Relaxed point defects in Cs4TaPV2N8 (I-42d)

Each is one defect in a periodic cell, named by the atoms that it adds and removes. Nearby atoms may have rearranged, and its site needn't be the most stable one. Unless it was free, the lattice is the bulk crystal's, which may come from another functional.

One interstitial Cs atom (Cs17N32P4Ta4V8, charge +1), loosely relaxed in r2SCAN+rVV10:
65
Lattice="4.1307 -4.1307 8.2433 -4.1307 4.1307 8.2433 -8.2614 -8.2614 0" pbc="T T T"
Ta 0.001 -0.014 0.029
N -4.792 -5.241 0.939
N -3.278 -3.036 0.925
N -7.039 -7.162 1.023
N -1.021 -1.146 1.214
V -5.899 -6.192 2.032
V -2.277 -2.098 2.104
N -6.954 -5.092 2.98
N -5.006 -7.333 3.14
N -3.222 -0.927 3.101
N -1.414 -3.252 3.19
Cs -8.295 -7.952 3.996
P -4.252 -8.39 4.159
Ta -0.2 -4.315 4.293
Cs -4.165 -4.174 4.318
N -2.938 1.041 4.914
N -5.366 -9.259 5.021
N -6.992 -2.696 4.953
N -4.991 -0.605 5.062
N -3.305 -7.553 5.21
N -1.194 -5.557 5.274
N -9.11 -5.132 5.286
N 0.815 -3.133 5.459
Cs -2.059 -1.833 6.124
V -5.997 -1.627 6.057
V -1.974 1.972 6.126
V -2.231 -6.572 6.295
Cs -6.196 -6.394 6.293
V 1.928 -1.95 6.256
N -4.936 -2.754 7.025
N -7.12 -0.63 7.144
N -3.116 2.97 7.079
N -5.24 -11.232 7.242
N -0.96 0.882 7.191
N -3.241 -5.431 7.253
N -1.136 -7.515 7.36
N 0.919 -0.962 7.356
Cs -7.694 -3.338 7.572
Cs -0.085 -4.157 8.168
Ta -4.163 -4.072 8.238
P -8.201 0.019 8.216
P -0.052 -0.001 8.259
Cs -4.12 -8.322 8.428
Cs -4.12 0.018 8.353
Cs -9.188 -5.268 9.122
N -7.31 -7.352 9.21
N -1.047 -0.851 9.243
N -5.556 -4.957 9.271
N -2.908 -3.155 9.363
Cs 1.918 -1.978 10.193
V -6.407 -6.184 10.298
Cs -1.898 -6.154 10.295
V -1.916 -2.025 10.339
Cs -6.327 -2.104 10.482
Cs -2.758 1.709 11.037
N -5.192 -7.153 11.182
N -0.765 -2.983 11.325
N -3.079 -1.17 11.427
N -7.441 -5.293 11.52
Ta -3.984 -8.134 12.308
Cs -4.134 -4.145 12.284
P 0.135 -3.963 12.268
Cs -8.249 -8.269 12.435
Cs -6.34 -6.117 14.376
Cs -2.03 -2.074 14.442

One interstitial Ta atom (Cs16N32P4Ta5V8, charge +5), loosely relaxed in r2SCAN+rVV10:
65
Lattice="4.1307 -4.1307 8.2433 -4.1307 4.1307 8.2433 -8.2614 -8.2614 0" pbc="T T T"
N -3.262 -2.886 0.625
N -6.95 -7.086 0.946
N -4.407 -5.147 0.984
N -1.014 -1.09 1.15
V -2.22 -2.084 1.942
V -5.862 -6.2 2.034
N -1.458 -3.817 2.355
N -6.883 -5.056 2.942
N -5.046 -7.361 3.114
N -3.132 -1.156 3.173
Cs -8.212 -8.224 3.976
Ta -8.103 -4.113 4.133
P -3.986 -0.055 4.122
P -4.277 -8.391 4.188
Cs -4.195 -4.042 4.185
N -5.332 -9.245 5.049
N 0.771 -2.974 5.043
N -2.96 0.823 5.03
N -9.109 -5.376 5.137
N -1.19 -5.425 5.122
N -3.363 -7.428 5.188
N -4.978 -0.917 5.157
N -7.042 -2.959 5.396
V 1.922 -1.996 6.14
V -1.932 1.857 6.134
Cs -6.207 -6.376 6.212
V -2.359 -6.3 6.166
Cs -1.942 -2.035 6.161
V -6.158 -1.706 6.236
N -3.401 -5.073 7.004
N 3.017 -3.101 7.072
N -7.259 -0.428 7.089
N -3 2.986 7.074
N 0.981 -0.985 7.299
N -0.924 0.873 7.287
N -1.466 -7.36 7.428
N -5.51 -2.233 7.964
P -0.213 -8.009 8.064
Cs -8.275 -4.221 8.114
Cs -0.022 -4.153 8.058
Ta -12.306 -4.114 8.191
Cs -3.617 0.155 8.19
Ta -4.282 -3.934 8.321
P 0.041 -0.041 8.271
Cs -4.242 -8.315 8.364
Ta -6.43 -0.706 9.006
N -7.319 -7.311 9.249
N -0.864 -1.029 9.244
N -2.884 -3.184 9.342
N -5.36 -5.071 9.408
Cs -2.026 -6.122 10.24
V -1.778 -2.144 10.333
Cs 1.987 -2.115 10.281
Cs -10.156 -6.201 10.392
V -6.381 -6.236 10.37
Cs -6.385 -2.723 10.908
N -5.191 -7.187 11.341
N -0.779 -3.248 11.389
N -2.901 -1.166 11.378
N -7.419 -5.245 11.537
Ta -4.265 -0.148 12.193
Cs -8.157 -8.288 12.422
Cs -3.889 -4.157 12.376
Cs -1.878 -2.022 14.335
Cs -6.213 -6.078 14.365

One interstitial Ta atom (Cs16N32P4Ta5V8, charge +4, atomic moments summing to 0.8 μB), loosely relaxed in r2SCAN+rVV10:
65
Lattice="4.1307 -4.1307 8.2433 -4.1307 4.1307 8.2433 -8.2614 -8.2614 0" pbc="T T T"
N -3.279 -2.884 0.62
N -6.958 -7.087 0.944
N -4.461 -5.134 0.982
N -1.002 -1.086 1.148
V -2.23 -2.092 1.922
V -5.865 -6.193 2.03
N -1.437 -3.781 2.394
N -6.888 -5.052 2.942
N -5.043 -7.354 3.106
N -3.136 -1.155 3.169
Cs -8.218 -8.231 3.97
Ta -8.109 -4.114 4.14
P -3.99 -0.073 4.128
P -4.271 -8.379 4.182
Cs -4.204 -4.037 4.183
N -5.329 -9.232 5.043
N 0.776 -2.956 5.041
N -2.961 0.816 5.035
N -9.112 -5.385 5.139
N -1.18 -5.416 5.13
N -3.361 -7.422 5.185
N -4.976 -0.926 5.164
N -7.063 -2.959 5.387
V 1.93 -1.989 6.135
V -1.936 1.846 6.14
Cs -6.211 -6.369 6.208
V -2.356 -6.291 6.168
Cs -1.947 -2.029 6.156
V -6.18 -1.699 6.252
N -3.405 -5.063 6.996
N 3.023 -3.1 7.058
N -7.326 -0.472 7.063
N -3 2.977 7.076
N -7.268 -9.244 7.304
N -0.914 0.87 7.287
N -1.464 -7.346 7.414
N -5.495 -2.259 7.939
P -0.222 -8.029 8.062
Cs -8.271 -4.205 8.112
Cs -0.016 -4.155 8.053
Ta -12.309 -4.118 8.189
Cs -3.614 0.118 8.23
P -8.213 -8.302 8.272
Ta -4.278 -3.925 8.321
Cs -4.238 -8.314 8.368
Ta -6.443 -0.705 9.022
N -7.316 -7.308 9.248
N -0.852 -1.031 9.245
N -2.871 -3.186 9.346
N -5.356 -5.072 9.406
Cs -2.011 -6.127 10.233
V -1.768 -2.146 10.34
Cs 1.984 -2.12 10.284
Cs -10.152 -6.192 10.388
V -6.378 -6.231 10.369
Cs -6.348 -2.711 10.909
N -5.199 -7.188 11.342
N -0.773 -3.247 11.393
N -2.888 -1.166 11.384
N -7.421 -5.241 11.533
Ta -4.257 -0.142 12.196
Cs -8.165 -8.288 12.434
Cs -3.874 -4.169 12.368
Cs -1.871 -2.053 14.35
Cs -6.209 -6.067 14.366

One interstitial V atom (Cs16N32P4Ta4V9, charge +3, atomic moments summing to 1.8 μB), loosely relaxed in r2SCAN+rVV10:
65
Lattice="4.1307 -4.1307 8.2433 -4.1307 4.1307 8.2433 -8.2614 -8.2614 0" pbc="T T T"
N -3.385 -2.746 0.719
N -6.957 -6.999 0.944
N -4.596 -4.933 1.196
N -1.097 -0.893 1.212
V -2.32 -1.897 1.994
V -5.887 -6.121 2.074
N -1.519 -3.472 2.658
N -5.005 -7.29 3.078
N -6.934 -5.067 3.065
N -3.23 -0.996 3.215
Cs -8.229 -8.15 3.99
Ta -8.196 -4.099 4.178
P -4.105 0.036 4.181
Cs -4.203 -4.116 4.378
N -5.295 -9.166 5.002
N -3.237 -7.46 5.047
N -1.077 -5.443 5.096
N 0.824 -2.914 5.062
N -5.096 -0.847 5.146
N -3.081 0.902 5.104
N -9.178 -5.345 5.242
N -7.241 -2.829 5.338
V -6.309 -10.172 6.113
V -2.173 -6.467 6.072
Cs -2.024 -1.933 6.114
V -2.026 1.882 6.205
Cs -6.23 -6.376 6.251
V -6.111 -1.819 6.282
N -5.225 -11.267 7.057
N -1.183 -7.631 7.104
N -3.143 -5.392 7.105
N -7.308 -9.181 7.237
N -5.089 -2.905 7.212
N -3.081 2.986 7.177
N -1.031 0.859 7.313
N -7.009 -0.669 7.562
Cs -0.065 -4.073 8.023
P -0.089 -8.087 8.109
Cs -8.273 -4.12 8.103
Ta -4.083 -12.29 8.23
P -0.024 -0.051 8.24
Ta -4.108 -4.206 8.262
Cs -3.886 -0.035 8.28
Cs -4.158 -8.294 8.372
N -7.394 -7.342 9.219
N -0.9 -1.081 9.177
N -5.355 -5.234 9.321
N -2.88 -3.238 9.369
V -6.728 -0.346 9.609
V -6.425 -6.284 10.316
Cs -10.221 -6.178 10.279
Cs -1.942 -6.185 10.33
V -1.844 -2.123 10.313
Cs 1.926 -2.043 10.3
Cs -6.141 -2.753 10.586
N -5.315 -7.278 11.319
N -2.979 -1.057 11.254
N -7.46 -5.23 11.405
N -0.856 -3.121 11.451
Ta -4.258 -0.063 12.228
P -8.365 -4.22 12.331
Cs -3.879 -4.218 12.435
Cs -0.039 -0.021 12.425
Cs -6.306 -6.138 14.281
Cs -1.956 -2.071 14.447

One interstitial V atom (Cs16N32P4Ta4V9, charge +2, atomic moments summing to 2.6 μB), loosely relaxed in r2SCAN+rVV10:
65
Lattice="4.1307 -4.1307 8.2433 -4.1307 4.1307 8.2433 -8.2614 -8.2614 0" pbc="T T T"
N -3.391 -2.771 0.743
N -6.969 -7.021 0.954
N -4.681 -4.985 1.141
N -1.12 -0.857 1.193
V -2.323 -1.878 2
V -5.887 -6.121 2.063
N -1.441 -3.349 2.752
N -4.999 -7.289 3.079
N -6.949 -5.072 3.062
N -3.253 -0.967 3.206
Cs -8.223 -8.153 3.977
Ta -8.202 -4.106 4.168
P -4.127 0.044 4.18
Cs -4.198 -4.139 4.367
N -5.287 -9.156 4.999
N -3.222 -7.466 5.05
N -1.068 -5.439 5.1
N 0.858 -2.924 5.095
N -5.117 -0.843 5.14
N -3.099 0.905 5.109
N -9.185 -5.356 5.234
N -7.249 -2.843 5.321
V -6.288 -10.157 6.12
V -2.149 -6.473 6.081
Cs -2.033 -1.935 6.092
Cs -6.229 -6.376 6.248
V -2.029 1.875 6.201
V -6.129 -1.828 6.28
N -5.195 -11.242 7.052
N -1.145 -7.602 7.106
N -3.131 -5.398 7.111
N -7.292 -9.172 7.245
N -5.082 -2.93 7.183
N -3.077 2.978 7.177
N -1.025 0.853 7.302
N -7.046 -0.734 7.533
Cs -0.068 -4.076 8.026
P -0.073 -8.145 8.123
Cs -8.284 -4.117 8.097
Ta -4.08 -12.291 8.225
P -0.024 -0.052 8.236
Ta -4.11 -4.211 8.255
Cs -3.9 -0.059 8.269
Cs -4.141 -8.29 8.381
N -7.404 -7.338 9.218
N -0.896 -1.085 9.167
N -5.358 -5.243 9.311
N -2.887 -3.237 9.364
V -6.69 -0.301 9.724
V -6.431 -6.284 10.312
Cs -10.225 -6.187 10.27
Cs -1.932 -6.201 10.323
V -1.854 -2.112 10.307
Cs 1.915 -2.042 10.306
Cs -6.154 -2.745 10.547
N -2.974 -1.033 11.229
N -5.328 -7.287 11.31
N -7.46 -5.235 11.404
N -0.875 -3.099 11.461
Ta -4.239 -0.049 12.25
P -8.354 -4.21 12.328
Cs -3.89 -4.218 12.413
Cs -0.043 -0.021 12.446
Cs -6.278 -6.121 14.296
Cs -1.976 -2.094 14.469

One interstitial P atom (Cs16N32P5Ta4V8, charge +3), loosely relaxed in r2SCAN+rVV10:
65
Lattice="4.1307 -4.1307 8.2433 -4.1307 4.1307 8.2433 -8.2614 -8.2614 0" pbc="T T T"
N -5.108 -5.318 0.939
N -3.495 -3.124 0.925
N -1.374 -0.992 1.147
N -7.192 -7.323 1.192
V -6.104 -6.297 2.144
V -2.294 -2.03 2.199
N -1.221 -3.195 2.965
N -5.052 -7.321 3.141
N -7.07 -5.17 3.119
N -3.295 -1.143 3.33
Cs -8.242 -8.271 4.102
Cs -4.215 -4.172 4.216
Ta -8.274 -4.12 4.186
P -4.089 0.004 4.208
N -3.18 -7.375 5.027
N -5.149 -9.179 5.067
N -5.197 -0.794 5.131
N -3.038 0.804 5.133
N -0.999 -5.413 5.176
N 0.996 -2.955 5.169
N -9.295 -5.302 5.28
N -7.239 -2.871 5.298
V -2.19 -6.369 6.103
Cs -1.964 -2.113 6.078
V -6.169 -10.175 6.175
Cs -6.193 -6.349 6.229
V -6.161 -1.826 6.194
V -2.019 1.81 6.248
N -3.229 -5.238 6.995
N -5.11 -11.307 7.085
N -7.161 -9.182 7.3
N -1.366 -7.468 7.341
N -5.156 -2.766 7.272
N -0.92 0.811 7.284
N -3.114 2.806 7.26
N -7.302 -0.602 7.385
Cs -8.286 -4.175 8.144
Cs 0.009 -4.182 8.083
P -8.172 -8.311 8.258
P -0.457 -8.313 8.267
Ta -4.118 -4.098 8.254
P -6.408 0.429 8.265
Ta -4.177 4.043 8.273
Cs -4.189 -8.283 8.417
Cs -3.518 -0.211 8.411
N -7.335 -7.264 9.21
N -0.733 -1.092 9.226
N -5.318 -5.111 9.343
N -2.797 -3.203 9.328
V -6.386 -6.19 10.306
V -1.739 -2.13 10.32
Cs 2.004 -2.12 10.324
Cs -10.184 -6.159 10.37
Cs -2.063 -6.111 10.381
Cs -6.343 -2.162 10.364
N -5.289 -7.219 11.302
N -2.849 -1.071 11.273
N -7.392 -5.161 11.409
N -0.759 -3.14 11.439
P -8.294 -4.18 12.35
Cs -4.172 -4.126 12.303
Ta -4.102 -0.06 12.325
Cs -8.135 -8.231 12.358
Cs -1.897 -1.929 14.093
Cs -6.343 -6.127 14.406

One interstitial P atom (Cs16N32P5Ta4V8, charge +2, atomic moments summing to 0.6 μB), loosely relaxed in r2SCAN+rVV10:
65
Lattice="4.1307 -4.1307 8.2433 -4.1307 4.1307 8.2433 -8.2614 -8.2614 0" pbc="T T T"
N -5.154 -5.279 0.943
N -3.49 -3.128 0.963
N -7.198 -7.325 1.187
N -1.365 -1.014 1.166
V -6.105 -6.284 2.133
V -2.326 -2.057 2.207
N -1.247 -3.183 3.031
N -5.059 -7.315 3.148
N -7.083 -5.174 3.13
N -3.324 -1.144 3.329
Cs 0.015 -0.02 4.086
Cs -4.222 -4.174 4.23
Ta -8.276 -4.11 4.19
P -4.108 0 4.213
N -3.174 -7.387 5.031
N -5.143 -9.186 5.063
N -5.212 -0.778 5.149
N -3.04 0.806 5.126
N -0.99 -5.422 5.184
N 1.003 -2.955 5.167
N -9.306 -5.291 5.279
N -7.255 -2.857 5.303
V -2.175 -6.389 6.12
Cs -1.959 -2.126 6.064
V -6.164 -10.182 6.173
Cs -6.195 -6.351 6.224
V -6.192 -1.803 6.222
V -2.021 1.809 6.243
N -3.226 -5.248 6.997
N -5.113 -11.317 7.09
N -7.146 -9.18 7.301
N -5.152 -2.78 7.255
N -0.9 0.81 7.263
N -3.102 2.8 7.27
N -1.345 -7.461 7.352
N -7.312 -0.636 7.395
Cs -8.286 -4.156 8.146
Cs 0.025 -4.224 8.083
P -8.166 -8.311 8.25
Ta -4.118 -4.097 8.244
P -0.394 -8.295 8.28
P -6.328 0.442 8.272
Ta -4.188 4.023 8.283
Cs -4.178 -8.281 8.423
Cs -3.498 -0.217 8.381
N -7.337 -7.257 9.202
N -0.722 -1.092 9.219
N -5.319 -5.113 9.336
N -2.787 -3.208 9.315
V -6.388 -6.184 10.3
Cs -6.342 -2.119 10.34
V -1.742 -2.126 10.31
Cs 1.994 -2.13 10.319
Cs -10.194 -6.168 10.362
Cs -2.049 -6.122 10.377
N -2.865 -1.061 11.236
N -5.293 -7.218 11.296
N -7.402 -5.16 11.395
N -0.766 -3.131 11.437
P -8.293 -4.174 12.345
Cs -4.184 -4.121 12.295
Ta -4.107 -0.064 12.326
Cs -8.121 -8.223 12.362
Cs -1.921 -1.919 14.058
Cs -6.329 -6.115 14.427

N in place of one Cs atom (Cs15N33P4Ta4V8, charge +2), loosely relaxed in r2SCAN+rVV10:
64
Lattice="4.1307 -4.1307 8.2433 -4.1307 4.1307 8.2433 -8.2614 -8.2614 0" pbc="T T T"
N -3.222 -3.091 0.989
N -7.031 -7.272 1.062
N -1.238 -0.95 1.071
N -4.645 -5.39 1.21
V -6.134 -6.206 2.048
V -2.238 -2.05 2.105
N -4.622 -6.997 2.897
N -7.07 -5.164 3.015
N -1.154 -3.083 3.095
N -3.243 -1.035 3.178
Cs -0.081 -0.032 4.018
Ta 0.028 -4.159 4.178
Cs -3.941 -4.128 4.263
N -5.26 -8.893 4.872
N -5.158 -0.855 5.034
N -3.023 -7.437 5.138
N -3.112 0.854 5.078
N -9.271 -5.345 5.222
N -7.265 -2.887 5.151
N 1.053 -2.884 5.198
N -0.883 -5.413 5.38
V -6.176 -10.018 6.101
V -6.155 -1.864 6.128
Cs -6.182 -6.264 6.161
V -2.096 1.828 6.192
V -1.978 -6.467 6.299
Cs -2.076 -1.894 6.261
N -5.091 -2.99 7.023
N -5.056 -11.063 7.057
N -3.165 2.92 7.148
N -7.198 -9.064 7.225
N -3.051 -5.38 7.19
N -7.177 -0.855 7.268
N -1.045 0.845 7.268
N -1.109 -7.605 7.527
Cs -8.127 -4.144 8.101
Cs 0.034 -4.113 8.129
Ta -4.108 -4.13 8.225
Ta 4.07 -4.113 8.18
P -8.073 0.024 8.24
P -0.001 0 8.207
Cs -4.173 -8.203 8.347
Cs -4.321 -0.197 8.56
N -7.424 -7.223 9.157
N -0.815 -1.047 9.159
N -5.33 -5.193 9.271
N -2.901 -3.1 9.312
Cs -10.245 -6.252 10.233
V -6.409 -6.215 10.245
N -8.052 -2.058 10.312
V -1.813 -2.054 10.295
Cs 1.93 -2.047 10.29
Cs -1.962 -6.121 10.371
N -5.375 -7.306 11.223
N -2.866 -0.982 11.3
N -7.367 -5.181 11.413
N -0.815 -3.109 11.37
Cs -4.294 -3.967 12.045
P 0.013 -4.127 12.345
Ta -4.183 -8.25 12.372
P -8.076 -4.169 12.409
Cs -8.259 -8.24 12.477
Cs -6.093 -6.108 14.411
Cs -1.992 -2.225 14.371

N in place of one Cs atom (Cs15N33P4Ta4V8, charge -2), loosely relaxed in r2SCAN+rVV10:
64
Lattice="4.1307 -4.1307 8.2433 -4.1307 4.1307 8.2433 -8.2614 -8.2614 0" pbc="T T T"
Ta -0.011 0.004 0.037
P -4.104 -4.113 0.082
N -1.234 -1.548 0.55
N -6.98 -7.176 1.032
N -4.94 -5.216 0.951
N -3.393 -3.12 1.14
N -1.095 -0.551 1.694
V -5.958 -6.169 2.077
V -2.219 -2.05 2.111
N -6.99 -5.01 2.998
N -1.203 -3.209 3.035
N -4.954 -7.203 3.214
N -3.328 -1.151 3.308
Ta -8.234 -4.082 4.142
P -4.115 -8.242 4.155
P -4.108 -0.026 4.171
Cs -4.104 -4.117 4.356
N -5.142 -9.103 5.113
N -3.056 -7.443 5.113
N -5.22 -0.786 5.115
N -3.117 0.864 5.138
N -9.212 -5.349 5.201
N -0.968 -5.38 5.263
N -7.271 -2.861 5.278
N 1.034 -2.927 5.251
Cs -6.366 -6.445 6.024
Cs -1.84 -1.796 6.01
V -6.188 -10.075 6.222
V -2.044 -6.45 6.237
V -6.182 -1.795 6.245
V -2.034 1.872 6.194
N -11.285 -5.215 7.104
N -5.121 -11.156 7.196
N -3.141 -5.39 7.182
N -5.064 -2.865 7.164
N -7.226 -9.099 7.331
N -1.016 -7.435 7.335
N -1.007 0.879 7.334
N -7.163 -0.787 7.376
Cs -8.279 -4.221 8.169
Cs 0.129 -4.118 8.176
P -8.263 -8.247 8.296
Ta -4.112 -4.122 8.257
Cs -4.205 -8.229 8.412
Cs -3.943 -0.046 8.396
N -0.828 -1.049 9.22
N -7.414 -7.23 9.256
N -5.378 -5.086 9.346
N -2.863 -3.172 9.375
V -6.435 -6.167 10.329
Cs -1.902 -6.18 10.336
V -1.789 -2.091 10.343
Cs -6.326 -2.014 10.285
Cs -10.568 -5.864 10.648
Cs 2.071 -2.069 10.58
N -5.324 -7.185 11.312
N -2.877 -1.041 11.321
N -7.427 -5.149 11.432
N -0.78 -3.126 11.409
Cs -4.155 -4.142 12.231
Ta -4.104 -0.034 12.405
Cs -8.302 -8.175 12.477
Cs -2.037 -2.223 14.372
Cs -6.197 -6.065 14.518

N in place of one Cs atom (Cs15N33P4Ta4V8, charge -4), loosely relaxed in r2SCAN+rVV10:
64
Lattice="4.1307 -4.1307 8.2433 -4.1307 4.1307 8.2433 -8.2614 -8.2614 0" pbc="T T T"
N -4.914 -5.205 0.942
N -3.337 -3.081 0.928
N -6.967 -7.206 1.084
N -1.247 -1.116 1.087
V -5.967 -6.157 2.071
V -2.298 -2.121 2.06
N -7.034 -4.994 2.971
N -1.267 -3.288 2.973
N -4.912 -7.1 3.203
N -3.317 -1.126 3.207
P -4.107 -8.199 4.113
Cs -4.12 -4.133 4.271
N -7.719 -8.64 4.677
N -2.961 -7.397 4.975
N -5.246 -0.797 5.02
N -4.989 -9.073 5.121
N 1.039 -3.051 5.124
N -3.143 0.819 5.071
N -9.28 -5.274 5.201
N -7.302 -2.847 5.218
N -0.967 -5.35 5.344
V -6.746 -9.546 5.641
Cs -1.887 -1.795 5.943
Cs -6.392 -6.319 5.986
V -2.064 1.834 6.139
V -2.053 -6.458 6.199
V -6.183 -1.815 6.168
N -3.222 -5.473 7.143
N -5.059 -2.893 7.051
N -3.143 2.875 7.054
N -5.054 -11.316 7.261
N -1.051 -7.523 7.265
N -7.155 -0.835 7.321
N -1.077 0.903 7.325
N -7.262 -9.092 7.414
Cs 0.274 -3.815 8.037
Cs -8.326 -4.17 8.101
Ta -4.127 -4.142 8.188
P -8.251 -0.025 8.235
Cs -4.433 -8.428 8.282
P -8.302 -8.215 8.266
Ta -4.091 4.074 8.268
Cs -3.993 -0.033 8.384
N -7.503 -7.142 9.225
N -0.927 -0.952 9.226
N -5.409 -5.046 9.287
N -2.857 -3.18 9.25
Cs -1.926 -6.206 10.145
V -6.471 -6.136 10.275
Cs -6.333 -2.065 10.258
V -1.807 -2.098 10.274
Cs -10.489 -5.887 10.509
Cs 2.442 -2.53 10.75
N -5.373 -7.173 11.266
N -7.444 -5.079 11.323
N -0.777 -3.145 11.311
N -2.934 -1.164 11.289
Cs -4.123 -4.145 12.178
Ta -4.155 -8.19 12.342
P -0.008 -4.157 12.336
Ta -4.137 -0.085 12.356
Cs -0.127 0.111 12.515
Cs -6.29 -6.055 14.439
Cs -2.05 -2.177 14.469

N in place of one Cs atom (Cs15N33P4Ta4V8, charge +1, atomic moments summing to 0.7 μB), loosely relaxed in r2SCAN+rVV10:
64
Lattice="4.1307 -4.1307 8.2433 -4.1307 4.1307 8.2433 -8.2614 -8.2614 0" pbc="T T T"
N -3.21 -3.105 0.989
N -7.033 -7.274 1.079
N -1.242 -0.936 1.062
N -4.681 -5.355 1.189
V -6.09 -6.203 2.064
V -2.24 -2.046 2.09
N -4.666 -7.021 2.966
N -7.093 -5.164 3.004
N -1.15 -3.068 3.1
N -3.249 -1.035 3.17
Cs -0.062 -0.029 3.997
Cs -3.944 -4.191 4.237
Ta 0.033 -4.147 4.173
N -5.253 -8.889 4.881
N -5.161 -0.846 5.031
N -3.013 -7.435 5.13
N -3.107 0.857 5.065
N -9.275 -5.34 5.217
N -7.271 -2.871 5.157
N 1.072 -2.879 5.194
N -0.87 -5.411 5.373
V -6.157 -10.002 6.106
Cs -6.204 -6.25 6.149
V -6.159 -1.858 6.132
Cs -2.12 -1.897 6.243
V -2.086 1.83 6.188
V -1.975 -6.479 6.294
N -5.096 -3.001 7.02
N -5.038 -11.048 7.06
N -3.168 2.908 7.132
N -7.201 -9.058 7.226
N -3.047 -5.389 7.202
N -7.173 -0.871 7.29
N -1.04 0.838 7.265
N -1.101 -7.609 7.516
Cs -8.139 -4.099 8.127
Cs 0.036 -4.119 8.104
P -8.258 -8.258 8.21
Ta -4.108 -4.133 8.224
P -8.109 -0.029 8.288
Cs -4.158 -8.218 8.358
Cs -4.348 -0.228 8.608
N -7.424 -7.218 9.163
N -0.815 -1.048 9.159
N -5.321 -5.2 9.271
N -2.896 -3.098 9.305
Cs -10.253 -6.236 10.211
V -6.413 -6.21 10.259
N -7.968 -2.089 10.304
V -1.814 -2.052 10.295
Cs 1.937 -2.033 10.293
Cs -1.941 -6.166 10.384
N -5.379 -7.303 11.236
N -2.865 -0.98 11.301
N -7.363 -5.169 11.412
N -0.813 -3.112 11.359
Cs -4.311 -3.952 12.009
P 0.014 -4.127 12.343
Ta -4.175 -8.243 12.373
P -8.11 -4.112 12.362
Cs -8.272 -8.237 12.481
Cs -6.113 -6.087 14.408
Cs -1.998 -2.26 14.406
Ta -0.036 0.024 16.422

N in place of one Cs atom (Cs15N33P4Ta4V8, charge -1, atomic moments summing to 0.7 μB), loosely relaxed in r2SCAN+rVV10:
64
Lattice="4.1307 -4.1307 8.2433 -4.1307 4.1307 8.2433 -8.2614 -8.2614 0" pbc="T T T"
Ta -8.228 -8.221 0.012
P -4.115 -4.123 0.072
N -1.233 -1.506 0.646
N -6.957 -7.187 1.02
N -4.943 -5.216 0.954
N -3.403 -3.127 1.137
N -1.045 -0.614 1.701
V -5.948 -6.175 2.085
V -2.283 -2.115 2.162
N -6.992 -5.028 3
N -1.247 -3.228 3.056
N -4.947 -7.209 3.209
N -3.354 -1.137 3.278
Ta -8.229 -4.091 4.141
P -4.11 -8.242 4.159
P -4.121 -0.01 4.168
Cs -4.136 -4.138 4.356
N -5.143 -9.1 5.117
N -3.064 -7.43 5.121
N -5.215 -0.783 5.115
N -3.109 0.86 5.124
N -9.226 -5.349 5.199
N 1.034 -2.912 5.247
N -0.944 -5.385 5.275
N -7.271 -2.858 5.27
Cs -6.366 -6.43 6.033
Cs -1.86 -1.813 6.031
V -6.2 -10.063 6.218
V -2.042 -6.444 6.241
V -6.186 -1.794 6.24
V -2.028 1.867 6.188
N -3.047 3.027 7.112
N -5.123 -11.155 7.202
N -3.123 -5.364 7.179
N -5.077 -2.87 7.162
N -7.221 -9.095 7.344
N -1.019 -7.427 7.343
N -1.018 0.877 7.332
N -7.163 -0.779 7.37
Cs -8.26 -4.196 8.141
Cs 0.052 -4.107 8.163
P -8.266 -8.237 8.298
Ta -4.113 -4.116 8.261
Cs -4.178 -8.223 8.406
Cs -3.971 -0.05 8.394
N -0.834 -1.034 9.226
N -7.428 -7.213 9.258
N -5.37 -5.094 9.348
N -2.873 -3.141 9.367
V -6.426 -6.17 10.333
Cs -1.913 -6.186 10.341
V -1.797 -2.075 10.342
Cs -6.32 -2.018 10.307
Cs 2.062 -2.073 10.512
Cs -10.429 -5.937 10.562
N -5.322 -7.211 11.299
N -2.88 -1.016 11.323
N -7.411 -5.151 11.449
N -0.794 -3.108 11.414
Cs -4.147 -4.132 12.23
Ta -4.103 -0.031 12.42
Cs -8.278 -8.186 12.495
Cs -2.032 -2.211 14.387
Cs -6.173 -6.06 14.488

N in place of one Cs atom (Cs15N33P4Ta4V8, charge -3, atomic moments summing to 0.7 μB), loosely relaxed in r2SCAN+rVV10:
64
Lattice="4.1307 -4.1307 8.2433 -4.1307 4.1307 8.2433 -8.2614 -8.2614 0" pbc="T T T"
N -4.926 -5.197 0.945
N -3.332 -3.08 0.928
N -6.989 -7.202 1.071
N -1.238 -1.11 1.077
V -5.97 -6.164 2.063
V -2.29 -2.119 2.056
N -7.035 -5.012 2.978
N -1.258 -3.278 2.971
N -4.925 -7.131 3.184
N -3.298 -1.117 3.212
P -4.101 -8.208 4.097
P -4.134 -0.031 4.099
Cs -4.12 -4.129 4.255
N -7.699 -8.674 4.698
N -2.986 -7.399 4.986
N -5.232 -0.808 5.03
N -4.98 -9.113 5.088
N 1.075 -3.071 5.114
N -3.139 0.826 5.082
N -9.284 -5.288 5.212
N -7.288 -2.861 5.216
N -0.969 -5.359 5.318
V -6.695 -9.606 5.643
Cs -6.353 -6.316 5.992
Cs -1.896 -1.82 5.964
V -2.088 1.86 6.143
V -2.059 -6.455 6.193
V -6.183 -1.818 6.174
N -3.173 2.922 7.037
N -3.213 -5.454 7.131
N -5.064 -2.89 7.07
N -5.146 -11.249 7.288
N -7.358 -9.005 7.313
N -1.057 -7.51 7.268
N -7.171 -0.838 7.315
N -1.124 0.945 7.395
Cs -8.315 -4.159 8.096
Cs 0.225 -3.867 8.058
Ta -4.115 -4.136 8.193
P -8.256 -0.021 8.234
Ta -4.131 4.116 8.247
Cs -4.389 -8.405 8.312
P -8.339 -8.177 8.302
Cs -4.026 -0.034 8.389
N -7.483 -7.15 9.233
N -0.893 -0.964 9.244
N -5.379 -5.063 9.292
N -2.837 -3.178 9.251
Cs -1.928 -6.209 10.164
V -6.443 -6.135 10.28
Cs -6.326 -2.064 10.261
V -1.804 -2.106 10.285
Cs -10.479 -5.897 10.46
Cs 2.464 -2.549 10.776
N -5.358 -7.179 11.274
N -7.417 -5.074 11.313
N -0.776 -3.146 11.326
N -2.94 -1.169 11.275
Cs -4.119 -4.141 12.188
Ta -4.145 -8.201 12.348
Ta -4.135 -0.09 12.347
Cs -0.102 0.089 12.463
Cs -6.29 -6.07 14.443
Cs -2.051 -2.174 14.453
